Relaxed structures: P4/mmm MnIr(112) on Cmcm Ta3N5(001)

2 cells of MnIr(112) on 2 of Ta3N5(001), with [1-10] along [100]; the film is strained by +0.4% and −2.9% in the plane and +1.4% along its normal. The learned potential PET-MAD placed the film on the substrate, for up to three pairs of terminations. DFT then relaxed up to 6 Å on each side of the interface, with the rest of the substrate held and the rest of the film rigid, and the same atoms of each slab alone.

The interface (18 Ir, 18 Mn, 50 N and 30 Ta atoms), relaxed in r2SCAN+rVV10:
116
Lattice="3.874 0 0 0 10.2404 0 0 0 50.4" pbc="T T F"
N 1.934 2.02 6.881
N 3.871 7.14 6.881
Ta 3.871 1.461 7.147
Ta 1.934 6.581 7.147
N 1.935 4.817 7.604
N 3.872 9.937 7.604
Ta 1.936 3.241 8.707
Ta 3.873 8.361 8.707
N 3.873 2.507 8.816
N 1.936 7.627 8.816
N 1.939 4.658 10.215
N 0.002 9.778 10.215
N 1.937 1.987 10.618
N 3.873 7.107 10.618
Ta 0.002 1.381 10.816
Ta 1.94 6.501 10.816
Ta 1.937 3.752 12.028
Ta 0 8.872 12.028
N 0 3.158 12.168
N 1.937 8.278 12.168
N 0 0.482 12.636
N 1.937 5.602 12.636
Ta 0 2.016 13.98
N 1.937 2.694 13.98
Ta 1.937 7.136 13.98
N 0 7.814 13.98
N 0 0.482 15.324
N 1.937 5.602 15.324
N 0 3.158 15.791
N 1.937 8.278 15.791
Ta 1.937 3.752 15.931
Ta 0 8.872 15.931
Ta 0 1.369 17.165
Ta 1.937 6.489 17.165
N 1.937 1.963 17.305
N 0 7.083 17.305
N 1.937 4.639 17.772
N 0 9.759 17.772
N 0 2.426 19.116
Ta 1.937 3.104 19.116
N 1.937 7.547 19.116
Ta 0 8.224 19.116
N 1.937 4.639 20.46
N 0 9.759 20.46
N 1.937 1.963 20.927
N 0 7.083 20.927
Ta 0 1.369 21.067
Ta 1.937 6.489 21.067
Ta 1.937 3.752 22.301
Ta 0 8.872 22.301
N 0 3.158 22.441
N 1.937 8.278 22.441
N 0 0.482 22.908
N 1.937 5.602 22.908
Ta 0 2.016 24.252
N 1.937 2.694 24.252
Ta 1.937 7.136 24.252
N 0 7.814 24.252
N 0 0.482 25.596
N 1.937 5.602 25.596
N 0 3.158 26.063
N 1.937 8.278 26.063
Ta 1.937 3.752 26.203
Ta 0 8.872 26.203
Ta 0.032 1.385 27.411
Ta 1.904 6.506 27.411
N 1.978 1.969 27.546
N 3.833 7.089 27.546
N 1.932 4.661 28.076
N 0.005 9.782 28.076
N 0.09 2.467 29.314
N 1.847 7.586 29.315
Ta 2.037 3.139 29.432
Ta 3.774 8.259 29.432
N 1.995 4.447 30.932
N 3.817 9.567 30.932
Ta 0.19 1.199 30.972
Ta 1.747 6.32 30.974
N 2.08 1.773 31.052
N 3.732 6.894 31.052
Mn 2.761 4.279 32.805
Mn 3.054 9.399 32.806
Ir 2.833 1.77 33.075
Ir 2.983 6.889 33.075
Mn 0.942 0.543 34.304
Ir 0.881 3.1 34.306
Mn 1 5.663 34.304
Ir 1.061 8.22 34.306
Mn 2.874 1.927 35.638
Ir 2.891 4.486 35.587
Mn 2.942 7.047 35.638
Ir 2.925 9.606 35.587
Ir 0.968 0.739 36.944
Mn 0.962 3.305 36.92
Ir 0.975 5.859 36.944
Mn 0.98 8.425 36.921
Ir 2.908 2.096 38.246
Mn 2.908 4.657 38.246
Ir 2.908 7.217 38.246
Mn 2.908 9.777 38.246
Mn 0.971 0.906 39.58
Ir 0.971 3.466 39.58
Mn 0.971 6.026 39.58
Ir 0.971 8.586 39.58
Mn 2.908 2.275 40.914
Ir 2.908 4.835 40.914
Mn 2.908 7.395 40.914
Ir 2.908 9.955 40.914
Ir 0.971 1.084 42.248
Mn 0.971 3.644 42.248
Ir 0.971 6.204 42.248
Mn 0.971 8.764 42.248
Ir 2.908 2.453 43.582
Mn 2.908 5.013 43.582
Ir 2.908 7.574 43.582
Mn 2.908 10.134 43.582

The strained slab of P4/mmm MnIr(112) alone (18 Ir and 18 Mn atoms), relaxed in r2SCAN+rVV10:
36
Lattice="3.874 0 0 0 10.2404 0 0 0 24" pbc="T T F"
Mn 2.915 4.268 6.688
Mn 2.915 9.388 6.688
Ir 2.915 1.696 6.882
Ir 2.915 6.816 6.882
Ir 0.978 3.063 8
Ir 0.978 8.184 8
Mn 0.978 0.499 8.069
Mn 0.978 5.619 8.069
Mn 2.915 1.89 9.396
Ir 2.915 4.447 9.381
Mn 2.915 7.01 9.396
Ir 2.915 9.567 9.381
Ir 0.978 0.69 10.711
Mn 0.978 3.257 10.675
Ir 0.978 5.81 10.711
Mn 0.978 8.377 10.675
Ir 2.915 2.062 12
Mn 2.915 4.622 12
Ir 2.915 7.182 12
Mn 2.915 9.742 12
Mn 0.978 0.871 13.334
Ir 0.978 3.431 13.334
Mn 0.978 5.992 13.334
Ir 0.978 8.552 13.334
Mn 2.915 2.241 14.668
Ir 2.915 4.801 14.668
Mn 2.915 7.361 14.668
Ir 2.915 9.921 14.668
Ir 0.978 1.05 16.003
Mn 0.978 3.61 16.003
Ir 0.978 6.17 16.003
Mn 0.978 8.73 16.003
Ir 2.915 2.419 17.337
Mn 2.915 4.979 17.337
Ir 2.915 7.539 17.337
Mn 2.915 10.099 17.337
